Relaxed structures from a DFT study of interstitial Cr in B4C (Cm)

They can include metastable forms and reference structures, such as a clean host or a free molecule. Learned potentials proposed many of the starting structures, and made any amorphous part.

A periodic cell (B252C63Cr, charge -2), relaxed in r2SCAN with forces of up to 0.16 eV/Å left:
316
Lattice="1.4589 0 13.2618 -10.6971 -8.391 -4.4211 10.6971 -8.391 4.4211" pbc="T T T"
B -8.32 -9.106 -3.048
B -8.367 -7.396 -3.048
B -5.266 -9.699 -2.144
B -5.361 -7.022 -2.143
B -4.501 -11.188 -1.634
B -8.951 -8.321 -1.584
B -4.494 -5.592 -1.633
B -6.377 -11.188 -1.546
B -6.284 -5.588 -1.518
B -6.622 -8.639 -1.305
C -5.17 -8.365 -1.313
B -2.23 -11.187 -0.85
B -2.215 -5.596 -0.843
C -7.862 -8.403 -0.425
C -3.56 -11.188 -0.329
C -3.552 -5.593 -0.335
B -0.023 -16.758 0.005
C -2.642 -13.985 -0.018
B -0.011 -11.188 -0.002
B -4.388 -8.372 0.011
C -2.642 -8.391 -0.018
B -0.023 -5.618 0.005
C -2.638 -2.797 -0.022
B 0.84 -15.314 0.521
B -3.506 -12.556 0.529
B 0.869 -12.616 0.52
B -3.505 -9.821 0.529
B 0.87 -9.76 0.52
B -7.865 -9.731 0.492
B -7.824 -7.068 0.472
B 0.841 -7.062 0.521
B -3.499 -6.955 0.533
B -3.506 -4.233 0.527
B 0.822 -4.175 0.525
B 0.823 -1.419 0.525
B -2.006 -14.877 1.35
B 2.382 -12.086 1.341
B -6.367 -10.285 1.339
B 2.382 -10.29 1.342
B -6.357 -6.496 1.332
B -2.002 -3.7 1.346
B -2.002 -1.894 1.346
B -0.601 -15.851 1.437
B -1.998 -13.084 1.351
B -0.574 -12.096 1.433
B -0.574 -10.28 1.433
B -4.95 -9.295 1.431
B -1.997 -9.292 1.352
B -4.944 -7.478 1.436
B -2.006 -7.499 1.35
B 2.33 -6.589 1.374
B -0.601 -6.525 1.437
B 2.376 -4.878 1.372
B -0.6 -4.71 1.436
Cr 2.349 -2.798 1.381
B -0.599 -0.884 1.437
B 3.871 -4.094 1.602
B -7.792 -7.024 2.248
B 0.888 -15.316 2.284
B -3.435 -12.564 2.276
B 0.943 -12.602 2.271
B 5.332 -12.557 2.272
B -7.801 -9.761 2.259
B -3.435 -9.812 2.276
B 0.943 -9.774 2.271
B 5.332 -9.818 2.272
B 0.887 -7.061 2.285
B -3.432 -6.969 2.279
B 5.336 -6.962 2.279
B 5.433 -4.286 2.278
B -3.434 -4.219 2.277
B 0.916 -4.218 2.295
B 0.917 -1.378 2.294
B -2.561 -13.984 2.798
B 1.821 -11.188 2.788
B -2.561 -8.392 2.798
B 6.204 -8.393 2.788
B 1.746 -5.665 2.837
B -2.554 -2.797 2.793
B 0.021 -11.188 2.9
B -4.355 -8.389 2.904
B 4.413 -8.397 2.904
B -0.013 -5.626 2.917
C 1.066 -13.953 3.113
C -3.303 -11.188 3.102
C 5.458 -11.188 3.103
C -7.668 -8.389 3.09
C 1.066 -8.423 3.112
C -3.302 -5.592 3.105
C 5.527 -5.619 3.108
B 4.074 -5.344 3.113
C 1.098 -2.797 3.118
B -0.276 -13.98 3.58
B -4.647 -11.188 3.576
B 4.113 -11.188 3.574
B -9.008 -8.396 3.569
B -0.276 -8.395 3.58
B 8.482 -8.389 3.578
B -4.647 -5.6 3.57
B -0.252 -2.799 3.555
C 2.835 -5.583 3.996
C -1.614 -13.987 4.089
C -5.984 -11.188 4.082
C 2.773 -11.188 4.076
C -1.613 -8.389 4.089
C 7.146 -8.392 4.086
C -5.985 -5.591 4.074
C -1.592 -2.797 4.077
B 1.963 -13.995 4.413
C 3.693 -13.991 4.386
B -2.433 -11.188 4.424
C -0.696 -11.188 4.396
B 6.324 -11.188 4.424
B -6.802 -8.388 4.416
C -5.068 -8.381 4.394
B 1.964 -8.382 4.414
C 3.693 -8.385 4.386
B -2.438 -5.59 4.43
C -0.714 -5.598 4.403
B 6.308 -5.613 4.432
B 1.957 -2.797 4.448
C 3.687 -2.796 4.409
B -1.56 -12.624 4.948
B 2.825 -12.553 4.938
B -5.927 -9.821 4.945
B -1.56 -9.752 4.949
B 2.825 -9.823 4.938
B 7.191 -9.752 4.947
B -5.929 -6.951 4.94
B 2.873 -6.918 4.893
B 2.832 -4.254 4.912
B -1.556 -4.154 4.947
B -1.563 -7.029 4.952
B 7.197 -7.03 4.954
B -0.044 -15.883 5.76
B 1.398 -14.913 5.828
B 1.382 -13.086 5.845
B 4.331 -13.086 5.758
B -0.045 -12.09 5.763
B -0.046 -10.284 5.763
B -4.421 -9.276 5.76
B 1.382 -9.291 5.845
B 4.332 -9.289 5.758
B -7.373 -7.479 5.845
B -4.424 -7.48 5.765
B 1.397 -7.463 5.828
B 4.34 -7.489 5.753
B -0.043 -6.492 5.76
B -0.045 -4.692 5.763
B 1.384 -3.712 5.848
B 4.331 -3.7 5.76
B 1.383 -1.883 5.848
B -0.045 -0.902 5.763
B -3.004 -12.099 5.856
B 5.749 -12.095 5.855
B -3.005 -10.277 5.856
B 5.749 -10.281 5.855
B -7.367 -9.294 5.854
B -3.001 -6.497 5.861
B 5.753 -6.507 5.857
B -2.999 -4.68 5.859
B 5.747 -4.691 5.853
B -1.486 -12.609 6.696
B 2.895 -12.565 6.684
B -5.847 -9.822 6.688
B -1.486 -9.767 6.696
B 2.896 -9.811 6.684
B 7.263 -9.766 6.698
B -5.861 -6.966 6.692
B -1.479 -7.016 6.697
B 2.905 -6.96 6.669
B 7.266 -7.016 6.7
B -1.478 -4.169 6.696
B 2.897 -4.224 6.679
B 3.768 -13.987 7.199
B -0.612 -11.188 7.209
B -4.985 -8.387 7.208
B 3.769 -8.389 7.199
B -0.602 -5.593 7.211
B 3.767 -2.797 7.206
B 1.977 -13.993 7.309
B -2.419 -11.188 7.336
B 6.346 -11.188 7.327
B -6.787 -8.384 7.321
B 1.978 -8.384 7.309
B 10.684 -8.36 7.338
B -2.401 -5.591 7.327
B 6.342 -5.597 7.325
B 1.976 -2.797 7.319
C -5.679 -11.187 7.435
C -1.355 -13.986 7.52
C 3.023 -11.188 7.514
C -1.355 -8.39 7.52
C 7.396 -8.392 7.526
C -5.735 -5.591 7.524
C 3.03 -5.596 7.512
C -1.346 -2.797 7.527
B 1.679 -11.188 7.984
B -2.697 -8.395 8.008
B 6.05 -8.384 7.992
B 1.689 -5.588 7.99
C 0.343 -11.188 8.496
C -4.034 -8.383 8.496
C 4.712 -8.394 8.495
C 0.351 -5.59 8.501
B -0.48 -13.987 8.836
C 1.254 -13.992 8.807
C -3.112 -11.188 8.843
B 3.89 -11.188 8.838
C 5.623 -11.188 8.817
B -0.479 -8.389 8.835
C 1.254 -8.384 8.807
C 9.983 -8.387 8.824
C -7.535 -8.328 8.81
B -4.861 -5.591 8.845
C -3.127 -5.588 8.814
B 3.896 -5.597 8.838
C 5.629 -5.604 8.816
B -0.469 -2.797 8.846
C 1.264 -2.797 8.823
B -5.146 -11.187 8.938
B 8.26 -8.395 8.851
B 0.393 -15.423 9.362
B -3.953 -12.593 9.352
B 0.395 -12.552 9.356
B 4.763 -12.625 9.362
B -3.952 -9.783 9.351
B 0.395 -9.825 9.356
B 4.763 -9.751 9.362
B 9.141 -9.831 9.368
B -3.99 -7.03 9.367
B 0.393 -6.953 9.362
B 4.768 -7.035 9.362
B 9.133 -6.956 9.373
B -3.98 -4.154 9.364
B 0.406 -4.23 9.371
B 4.77 -4.164 9.367
B 0.406 -1.364 9.371
B 1.902 -14.884 10.181
B 1.9 -13.085 10.177
B -2.443 -12.073 10.17
B 6.271 -12.088 10.186
B -2.443 -10.302 10.17
B 6.271 -10.288 10.186
B 1.9 -9.291 10.177
B 1.902 -7.492 10.181
B -2.479 -6.489 10.175
B 6.274 -6.504 10.187
B -2.469 -4.688 10.183
B 6.275 -4.708 10.182
B 1.922 -3.697 10.195
B 1.921 -1.896 10.195
B -1.053 -14.895 10.267
B -1.045 -13.076 10.267
B 3.321 -12.097 10.27
B 3.32 -10.279 10.27
B -1.045 -9.3 10.267
B 7.698 -9.305 10.28
B -1.054 -7.481 10.267
B 7.696 -7.488 10.281
B -5.436 -6.48 10.29
B 3.325 -6.505 10.267
B 3.33 -4.691 10.275
B -1.039 -3.703 10.278
B -1.039 -1.891 10.278
B -5.367 -9.894 10.439
B 0.462 -15.404 11.109
B 0.462 -12.561 11.106
B 4.834 -12.611 11.114
B 0.462 -9.814 11.105
B 4.834 -9.765 11.114
B 9.219 -9.815 11.117
B 0.462 -6.971 11.109
B 4.837 -7.018 11.114
B 9.218 -6.968 11.117
B 0.482 -4.215 11.122
B 4.85 -4.162 11.11
B 0.481 -1.379 11.122
B 1.333 -13.978 11.623
B 5.71 -11.188 11.631
B 1.334 -8.398 11.623
B 10.095 -8.392 11.632
B 5.712 -5.597 11.63
B -0.463 -13.985 11.742
B 3.912 -11.188 11.741
B -0.463 -8.391 11.742
B 8.296 -8.394 11.748
B 3.91 -5.601 11.743
B 1.392 -2.797 11.653
B -0.436 -2.797 11.753
C 0.577 -11.188 11.936
C 4.962 -8.394 11.945
C 0.584 -5.6 11.936
B 3.617 -13.989 12.418
B 8.007 -11.188 12.418
B 3.616 -8.386 12.418
B 8 -5.589 12.431
B 3.844 -2.798 12.738
C 2.273 -13.966 12.914
C 6.665 -11.188 12.916
C 2.273 -8.41 12.914
C 11.048 -8.395 12.922
C 6.663 -5.601 12.918
C 2.326 -2.797 12.956
C 3.188 -11.188 13.233
C 7.57 -8.397 13.235
C 3.162 -5.656 13.231
B 5.836 -8.394 13.267
B 6.717 -9.831 13.785
B 6.707 -6.955 13.788
B 8.228 -9.297 14.605
B 8.218 -7.496 14.595
B 5.275 -13.062 14.697
B 5.275 -9.314 14.697
B 5.26 -7.506 14.712
C 11.281 -8.385 16.357

A periodic cell (B252C63Cr, charge -3, net moment 1 μB), relaxed in r2SCAN:
316
Lattice="1.4589 0 13.2618 -10.6971 -8.391 -4.4211 10.6971 -8.391 4.4211" pbc="T T T"
B -8.373 -7.406 -3.053
B -8.311 -9.127 -3.043
B -6.804 -9.875 -2.79
B -5.241 -9.707 -2.129
B -5.36 -7.027 -2.144
B -4.47 -11.188 -1.629
B -8.953 -8.322 -1.589
B -4.495 -5.593 -1.637
B -6.365 -11.188 -1.547
B -6.287 -5.591 -1.523
B -6.623 -8.655 -1.347
C -5.164 -8.364 -1.313
B -2.223 -11.187 -0.854
B -2.211 -5.592 -0.834
C -7.857 -8.407 -0.435
C -3.542 -11.188 -0.313
C -3.553 -5.592 -0.338
C -2.643 -13.987 -0.016
B -0.013 -11.188 -0.006
B -4.393 -8.371 0.012
C -2.643 -8.39 -0.016
B -0.015 -5.599 0.004
C -2.647 -2.796 -0.029
B 0.837 -15.32 0.519
B -3.504 -12.557 0.532
B 0.866 -12.617 0.517
B -3.505 -9.819 0.532
B 0.866 -9.758 0.518
B -7.861 -9.73 0.486
B -7.823 -7.074 0.462
B 0.837 -7.056 0.52
B -3.503 -6.954 0.532
B -3.513 -4.232 0.523
B 0.823 -4.144 0.521
B 0.823 -1.451 0.522
B -2.007 -14.882 1.349
B 2.379 -12.087 1.338
B -6.367 -10.285 1.341
B 2.379 -10.29 1.339
B -2.007 -7.494 1.349
B -6.36 -6.497 1.329
B -2.008 -3.701 1.34
B -2.009 -1.892 1.341
B -0.604 -15.858 1.43
B -1.999 -13.088 1.353
B -0.577 -12.096 1.431
B -0.577 -10.279 1.432
B -4.951 -9.294 1.433
B -1.999 -9.287 1.353
B -4.947 -7.478 1.437
B 2.324 -6.579 1.369
B -0.604 -6.519 1.43
B 2.384 -4.857 1.376
B -0.608 -4.709 1.431
B -0.607 -0.885 1.431
Cr 2.351 -2.797 1.461
B 3.892 -4.11 1.631
B -7.794 -7.026 2.243
B 0.885 -15.32 2.279
B -3.435 -12.566 2.278
B 0.94 -12.603 2.268
B 5.327 -12.559 2.268
B -7.803 -9.761 2.257
B -3.435 -9.81 2.277
B 0.941 -9.773 2.269
B 5.327 -9.817 2.268
B 0.886 -7.056 2.28
B -3.435 -6.968 2.278
B 5.337 -6.957 2.277
B 5.456 -4.277 2.292
B -3.44 -4.218 2.272
B 0.905 -4.209 2.292
B 0.906 -1.386 2.292
B -2.562 -13.987 2.798
B 1.818 -11.188 2.785
B -2.562 -8.389 2.797
B 6.202 -8.392 2.783
B 1.744 -5.663 2.832
B -2.561 -2.797 2.789
B 0.018 -11.188 2.897
B -4.356 -8.389 2.905
B 4.41 -8.395 2.899
B -0.015 -5.615 2.913
C 1.065 -13.955 3.107
C -3.307 -11.188 3.103
C 5.452 -11.188 3.097
C -7.669 -8.389 3.09
C 1.065 -8.421 3.107
C -3.305 -5.59 3.102
C 5.534 -5.62 3.108
B 4.074 -5.33 3.074
C 1.09 -2.797 3.13
B -0.278 -13.988 3.569
B -4.651 -11.187 3.577
B 4.108 -11.187 3.568
B -9.01 -8.399 3.564
B -0.278 -8.386 3.569
B 8.487 -8.393 3.586
B -4.651 -5.603 3.566
B -0.258 -2.799 3.553
C 2.84 -5.579 3.986
C -1.613 -13.987 4.088
C -5.987 -11.188 4.083
C 2.769 -11.188 4.074
C -1.613 -8.389 4.087
C 7.145 -8.393 4.082
C -5.988 -5.593 4.072
C -1.602 -2.797 4.075
B 1.962 -13.996 4.407
C 3.692 -13.992 4.382
B -2.435 -11.188 4.424
C -0.699 -11.188 4.395
B 6.316 -11.187 4.42
B -6.804 -8.39 4.417
C -5.071 -8.384 4.397
B 1.962 -8.379 4.407
C 3.692 -8.384 4.382
B 10.683 -8.387 4.424
B -2.441 -5.59 4.427
C -0.716 -5.596 4.4
B 6.304 -5.615 4.433
B 1.962 -2.797 4.446
C 3.695 -2.796 4.41
B -1.562 -12.625 4.948
B 2.822 -12.555 4.934
B -1.562 -9.751 4.948
B 2.822 -9.821 4.934
B 7.184 -9.752 4.944
B -5.931 -6.953 4.941
B -1.564 -7.028 4.949
B 2.874 -6.912 4.883
B 2.837 -4.255 4.907
B -1.562 -4.153 4.943
B -5.933 -9.824 4.951
B 7.194 -7.032 4.953
B 4.337 -7.487 5.749
B -0.047 -15.885 5.756
B 1.397 -14.915 5.821
B 1.379 -13.088 5.84
B 4.327 -13.088 5.755
B -0.048 -12.091 5.762
B -0.048 -10.284 5.763
B -4.428 -9.284 5.767
B 1.38 -9.288 5.84
B 4.328 -9.288 5.754
B -7.374 -7.482 5.845
B -4.426 -7.485 5.767
B 1.396 -7.46 5.821
B -0.046 -6.49 5.757
B -0.049 -4.69 5.76
B 1.384 -3.712 5.844
B 4.33 -3.699 5.762
B 1.383 -1.883 5.844
B -0.048 -0.903 5.759
B -3.005 -12.098 5.858
B 5.743 -12.095 5.851
B -3.006 -10.278 5.858
B 5.742 -10.281 5.852
B -7.374 -9.296 5.854
B -3.004 -6.5 5.858
B 5.751 -6.507 5.858
B -3.003 -4.683 5.856
B 5.746 -4.691 5.854
B -1.488 -12.609 6.696
B 2.892 -12.566 6.681
B -5.859 -9.83 6.7
B -1.488 -9.766 6.696
B 2.892 -9.809 6.68
B 7.257 -9.767 6.694
B -5.863 -6.969 6.692
B -1.482 -7.017 6.694
B 2.903 -6.958 6.664
B 7.262 -7.017 6.699
B -1.484 -4.17 6.691
B 2.895 -4.224 6.677
B 3.765 -13.989 7.196
B -0.614 -11.187 7.208
B -4.989 -8.392 7.211
B 3.766 -8.387 7.196
B -0.607 -5.593 7.206
B 3.763 -2.797 7.207
B 1.975 -13.995 7.304
B -2.423 -11.188 7.34
B 6.341 -11.188 7.322
B -6.79 -8.384 7.324
B 1.975 -8.381 7.304
B 10.682 -8.369 7.334
B -2.405 -5.593 7.323
B 6.34 -5.596 7.327
B 1.973 -2.798 7.314
C -1.358 -13.986 7.52
C -5.714 -11.187 7.465
C 3.021 -11.188 7.51
C -1.357 -8.389 7.52
C 7.392 -8.394 7.524
C -5.74 -5.591 7.521
C 3.028 -5.596 7.512
C -1.355 -2.797 7.518
B 1.677 -11.187 7.981
B -2.699 -8.4 8.016
B 6.047 -8.381 7.988
B 1.687 -5.585 7.986
C 0.343 -11.188 8.494
C -4.036 -8.384 8.497
C 4.709 -8.392 8.494
C 0.347 -5.591 8.494
B -0.478 -13.989 8.834
C 1.255 -13.994 8.804
C -3.115 -11.187 8.845
B 3.887 -11.188 8.835
C 5.619 -11.188 8.814
B -0.478 -8.388 8.833
C 1.255 -8.383 8.804
B 8.256 -8.395 8.848
C 9.981 -8.389 8.821
C -7.525 -8.325 8.813
B -4.866 -5.595 8.844
C -3.131 -5.588 8.811
B 3.893 -5.594 8.839
C 5.626 -5.601 8.819
B -0.478 -2.797 8.835
C 1.255 -2.797 8.812
B -5.175 -11.187 8.963
B 0.393 -15.425 9.36
B -3.956 -12.591 9.361
B 0.396 -12.553 9.354
B 4.76 -12.626 9.359
B -3.954 -9.785 9.361
B 0.396 -9.823 9.354
B 4.76 -9.75 9.359
B 9.135 -9.832 9.364
B -3.993 -7.033 9.365
B 0.393 -6.951 9.359
B 4.766 -7.032 9.363
B 9.132 -6.956 9.37
B -3.986 -4.156 9.36
B 0.396 -4.23 9.361
B 4.764 -4.161 9.373
B 0.397 -1.364 9.36
B 1.901 -14.887 10.18
B 1.9 -13.089 10.175
B -2.432 -12.071 10.171
B 6.268 -12.088 10.183
B -2.431 -10.305 10.171
B 6.268 -10.287 10.183
B 1.9 -9.287 10.175
B 1.901 -7.489 10.179
B -2.481 -6.489 10.171
B 6.271 -6.498 10.188
B -2.476 -4.689 10.177
B 6.269 -4.7 10.188
B 1.909 -3.697 10.185
B 1.909 -1.897 10.185
B -1.053 -14.898 10.265
B -1.042 -13.078 10.264
B 3.319 -12.097 10.267
B 3.318 -10.279 10.267
B -1.041 -9.298 10.264
B 7.694 -9.303 10.277
B -1.054 -7.478 10.264
B 7.693 -7.485 10.279
B -5.442 -6.485 10.29
B 3.323 -6.503 10.268
B 3.323 -4.689 10.277
B -1.05 -3.704 10.264
B -1.051 -1.889 10.264
B 0.461 -15.408 11.108
B 0.464 -12.563 11.102
B 4.831 -12.611 11.111
B 0.465 -9.812 11.102
B 4.83 -9.764 11.112
B 9.214 -9.814 11.112
B 0.461 -6.967 11.108
B 4.835 -7.014 11.114
B 9.215 -6.967 11.115
B 0.465 -4.215 11.109
B 4.839 -4.154 11.122
B 0.466 -1.379 11.107
B 1.333 -13.981 11.621
B 5.706 -11.188 11.628
B 1.333 -8.394 11.621
B 10.09 -8.391 11.626
B 5.709 -5.592 11.633
B 1.361 -2.797 11.629
B -0.464 -13.986 11.74
B 3.909 -11.188 11.738
B -0.463 -8.389 11.74
B 8.291 -8.392 11.744
B 3.908 -5.6 11.746
B -0.454 -2.796 11.736
C 0.583 -11.188 11.927
C 4.956 -8.393 11.942
C 0.583 -5.595 11.933
B 3.613 -13.998 12.421
B 8 -11.189 12.417
B 3.613 -8.377 12.421
B 7.998 -5.584 12.439
B 3.801 -2.797 12.788
C 2.269 -13.967 12.913
C 6.658 -11.188 12.914
C 2.269 -8.408 12.913
C 11.044 -8.393 12.914
C 6.661 -5.601 12.919
C 2.275 -2.797 12.91
C 3.186 -11.188 13.231
C 7.565 -8.396 13.231
C 3.17 -5.659 13.234
B 5.83 -8.39 13.265
B 6.71 -9.829 13.781
B 6.703 -6.952 13.787
B 8.22 -9.296 14.597
B 8.215 -7.496 14.592
B 5.27 -13.066 14.694
B 5.27 -9.31 14.693
B 5.255 -7.5 14.711
C 11.281 -8.39 16.353

A periodic cell (B252C63Cr, charge -1, net moment 1 μB), relaxed in r2SCAN:
316
Lattice="1.4589 0 13.2618 -10.6971 -8.391 -4.4211 10.6971 -8.391 4.4211" pbc="T T T"
B -8.318 -9.293 -3.076
B -8.315 -7.492 -3.078
B -5.372 -9.761 -2.146
B -5.377 -7.022 -2.137
B -4.5 -11.185 -1.629
B -8.881 -8.393 -1.633
B -4.502 -5.6 -1.624
B -6.297 -11.182 -1.519
B -6.3 -5.597 -1.512
C -5.247 -8.393 -1.309
B -2.215 -11.181 -0.842
B -6.59 -8.385 -0.835
B -2.211 -5.596 -0.845
C -3.554 -11.178 -0.337
C -7.934 -8.39 -0.343
C -3.55 -5.596 -0.343
C -2.632 -2.782 -0.071
C -2.641 -13.973 -0.027
B -0.007 -11.182 0.007
B -4.375 -8.383 0.013
C -2.642 -8.385 -0.014
B 0.871 -15.34 0.521
B 0.864 -12.618 0.526
B -3.501 -12.538 0.524
B -3.503 -9.819 0.532
B -7.885 -9.749 0.521
B 0.869 -9.748 0.528
B -7.884 -7.029 0.523
B 0.873 -7.027 0.522
B -3.505 -6.945 0.542
B -3.504 -4.222 0.491
B 0.871 -4.153 0.52
B 0.872 -1.434 0.521
B -1.997 -14.879 1.339
B -1.994 -13.077 1.345
B 2.38 -12.089 1.34
B -6.372 -10.279 1.341
B 2.381 -10.286 1.342
B -6.373 -6.489 1.35
B 2.38 -6.485 1.339
B 2.379 -4.686 1.342
B -1.994 -3.679 1.305
B -1.987 -1.876 1.303
B -0.572 -15.87 1.428
B -0.574 -12.089 1.438
B -0.575 -10.271 1.44
B -4.947 -9.291 1.439
B -1.997 -9.28 1.352
B -4.951 -7.473 1.445
B -2.002 -7.478 1.358
B -0.573 -6.499 1.432
B -0.576 -4.678 1.424
B -0.57 -0.902 1.421
B -3.433 -4.229 2.212
B 0.943 -15.359 2.268
B -3.431 -12.554 2.272
B 0.943 -12.607 2.273
B 5.32 -12.568 2.266
B -7.809 -9.763 2.271
B -3.433 -9.801 2.281
B 0.947 -9.762 2.274
B 5.315 -9.795 2.263
B -7.815 -7.015 2.269
B 0.945 -7.011 2.269
B 5.318 -6.957 2.263
B -3.447 -6.939 2.303
B 0.939 -4.167 2.271
B 5.32 -4.214 2.274
B 0.936 -1.423 2.272
B -2.568 -2.752 2.733
B -2.559 -13.981 2.786
B 1.824 -11.188 2.789
B -2.561 -8.378 2.799
B 6.193 -8.373 2.776
B 1.818 -5.587 2.786
B 0.025 -11.185 2.907
B -4.358 -8.376 2.914
B 4.394 -8.378 2.895
B 0.02 -5.592 2.905
C 1.066 -13.985 3.093
C -3.301 -11.182 3.102
C 5.447 -11.179 3.056
C -7.679 -8.392 3.1
C 1.075 -8.384 3.096
C -3.336 -5.575 3.113
C 5.449 -5.588 3.097
C 1.049 -2.795 3.105
B 8.494 -8.375 3.549
B -0.274 -13.987 3.575
B -4.644 -11.176 3.574
B 4.115 -11.192 3.569
B -9.022 -8.386 3.571
B -0.267 -8.398 3.572
B 4.106 -5.59 3.571
B -0.3 -2.806 3.589
B -4.673 -5.305 3.782
C 7.155 -8.355 4.044
C -1.613 -13.987 4.08
C -5.983 -11.186 4.077
C 2.775 -11.189 4.077
C -1.601 -8.406 4.084
C -6.065 -5.636 4.106
C 2.767 -5.588 4.076
C -1.637 -2.788 4.09
Cr -3.648 -3.78 4.332
B 1.935 -13.988 4.416
C 3.668 -13.987 4.395
B -2.433 -11.189 4.423
C -0.699 -11.193 4.399
B 6.335 -11.177 4.353
B -6.808 -8.397 4.426
C -5.075 -8.394 4.403
B 1.944 -8.387 4.416
C 3.671 -8.379 4.383
B -2.423 -5.643 4.434
C -0.692 -5.603 4.407
B 6.322 -5.58 4.416
B 1.935 -2.795 4.419
C 3.674 -2.791 4.392
B -1.562 -12.628 4.946
B 2.808 -12.553 4.941
B -5.936 -9.83 4.946
B -1.556 -9.76 4.949
B 2.819 -9.825 4.937
B 7.222 -9.73 4.871
B -5.946 -6.958 4.943
B 7.194 -7.015 4.934
B 2.818 -6.949 4.937
B 2.82 -4.227 4.94
B -1.536 -7.06 4.96
B -1.549 -4.175 4.992
B 5.756 -10.233 5.737
B 4.328 -9.273 5.731
B -0.059 -15.884 5.757
B 1.364 -14.899 5.845
B 1.365 -13.083 5.845
B 4.321 -13.08 5.754
B -0.051 -12.095 5.764
B 5.739 -12.075 5.766
B -0.045 -10.293 5.765
B -4.43 -9.301 5.767
B -4.424 -7.505 5.769
B 1.386 -7.486 5.849
B 4.329 -7.48 5.752
B -0.025 -6.514 5.773
B 5.749 -6.491 5.842
B -0.021 -4.714 5.782
B 5.75 -4.674 5.849
B 4.329 -3.688 5.758
B -0.052 -0.902 5.761
B -3.003 -12.099 5.855
B -3.003 -10.283 5.858
B -7.379 -9.311 5.854
B 1.38 -9.3 5.85
B -7.379 -7.499 5.863
B -2.958 -6.581 5.887
B 1.382 -3.71 5.855
B 1.371 -1.89 5.853
B -2.958 -4.797 6.032
B 7.275 -9.718 6.602
B -1.487 -12.617 6.694
B 2.881 -12.565 6.687
B -5.866 -9.823 6.696
B -1.48 -9.779 6.698
B 2.9 -9.813 6.686
B -1.445 -7.062 6.709
B -5.864 -6.986 6.696
B 2.898 -6.966 6.685
B 7.259 -7.006 6.688
B -1.42 -4.212 6.735
B 2.898 -4.216 6.688
B 3.756 -13.989 7.224
B -0.61 -11.197 7.214
B 6.214 -11.038 7.168
B -4.989 -8.403 7.214
B 3.774 -8.384 7.2
B -0.557 -5.626 7.226
B 3.766 -2.793 7.207
B 1.959 -13.985 7.311
B -2.407 -11.194 7.325
B -6.784 -8.403 7.326
B 1.978 -8.391 7.321
B 10.715 -8.39 7.318
B 6.34 -5.586 7.319
B 1.97 -2.798 7.321
B -2.355 -5.649 7.376
C -1.359 -13.993 7.516
C -5.73 -11.193 7.525
C 2.989 -11.187 7.506
C -1.335 -8.421 7.538
C 7.374 -8.385 7.496
C 3.03 -5.589 7.508
C -1.371 -2.813 7.522
C -5.748 -5.642 7.555
B 1.658 -11.192 7.995
B -2.689 -8.397 7.989
B 6.033 -8.413 7.997
B 1.694 -5.603 7.997
C 0.326 -11.191 8.512
C -4.029 -8.395 8.5
C 4.696 -8.346 8.506
C 0.368 -5.607 8.525
C 5.514 -10.959 8.579
B -0.488 -13.986 8.839
C 1.246 -13.986 8.811
B -4.86 -11.186 8.843
C -3.127 -11.19 8.819
B 3.88 -11.196 8.828
B -9.234 -8.387 8.836
C -7.504 -8.392 8.816
C 1.256 -8.398 8.825
B 8.244 -8.397 8.828
C 9.989 -8.39 8.809
B -4.857 -5.607 8.849
C -3.113 -5.614 8.837
B 3.886 -5.581 8.839
C 5.621 -5.584 8.816
B -0.494 -2.799 8.839
C 1.245 -2.801 8.81
B -0.475 -8.403 8.857
B 4.744 -9.726 9.336
B 0.385 -15.42 9.362
B 4.83 -12.666 9.373
B -3.991 -12.622 9.367
B 0.386 -12.553 9.366
B -3.983 -9.751 9.365
B 0.393 -9.834 9.378
B 9.138 -9.814 9.361
B -3.986 -7.039 9.374
B 0.396 -6.965 9.378
B 4.753 -7.007 9.361
B 9.123 -6.962 9.359
B -3.985 -4.167 9.371
B 0.39 -4.236 9.367
B 4.761 -4.151 9.362
B 0.387 -1.362 9.354
B 6.294 -10.392 10.143
B 1.899 -14.888 10.183
B 1.907 -13.082 10.177
B -2.48 -12.089 10.187
B -2.476 -10.287 10.188
B 1.907 -9.298 10.197
B 1.903 -7.496 10.192
B -2.478 -6.506 10.2
B 6.267 -6.489 10.182
B -2.477 -4.704 10.193
B 6.27 -4.689 10.182
B 1.897 -3.694 10.183
B 1.897 -1.898 10.176
B -1.059 -14.893 10.269
B -1.058 -13.078 10.274
B 3.332 -12.095 10.259
B -5.43 -10.274 10.274
B 3.324 -10.283 10.275
B -1.05 -9.303 10.287
B 7.68 -9.318 10.267
B -1.052 -7.489 10.285
B 7.679 -7.491 10.269
B -5.43 -6.51 10.28
B 3.317 -6.494 10.276
B 3.317 -4.678 10.272
B -1.055 -3.709 10.271
B -1.058 -1.884 10.265
B 6.311 -12.254 10.518
B 0.46 -15.407 11.109
B 0.463 -12.563 11.111
B 0.465 -9.816 11.125
B 4.869 -9.78 11.087
B 9.204 -9.825 11.109
B 0.466 -6.973 11.122
B 4.835 -7.013 11.11
B 9.202 -6.977 11.108
B 0.464 -4.217 11.111
B 4.834 -4.168 11.112
B 0.465 -1.372 11.1
B 4.778 -12.633 11.172
B 1.333 -13.984 11.626
B 1.343 -8.394 11.64
B 10.077 -8.398 11.627
B 5.709 -5.589 11.627
B 1.337 -2.792 11.623
B -0.463 -13.982 11.74
B 5.684 -11.208 11.697
B 8.277 -8.399 11.736
B 3.913 -5.59 11.743
B -0.453 -2.792 11.725
B 3.899 -11.185 11.754
B -0.456 -8.39 11.757
C 0.586 -11.192 11.945
C 4.976 -8.398 11.92
C 0.59 -5.591 11.938
B 3.609 -13.988 12.429
B 7.972 -11.206 12.406
B 3.63 -8.412 12.392
B 7.996 -5.594 12.413
B 3.622 -2.794 12.413
C 2.267 -13.977 12.925
C 2.297 -8.389 12.926
C 11.031 -8.39 12.915
C 6.657 -5.586 12.917
C 2.283 -2.793 12.916
C 6.652 -11.173 12.968
C 3.179 -11.18 13.239
C 7.562 -8.386 13.231
C 3.191 -5.59 13.235
B 5.829 -8.382 13.252
B 1.459 -5.591 13.26
B 6.703 -9.811 13.795
B 6.704 -6.947 13.777
B 8.214 -9.278 14.601
B 8.212 -7.481 14.594
B 5.265 -13.085 14.695
B 5.257 -9.284 14.689
B 5.26 -7.47 14.686
B 5.263 -3.7 14.696
C 11.3 -8.393 16.352
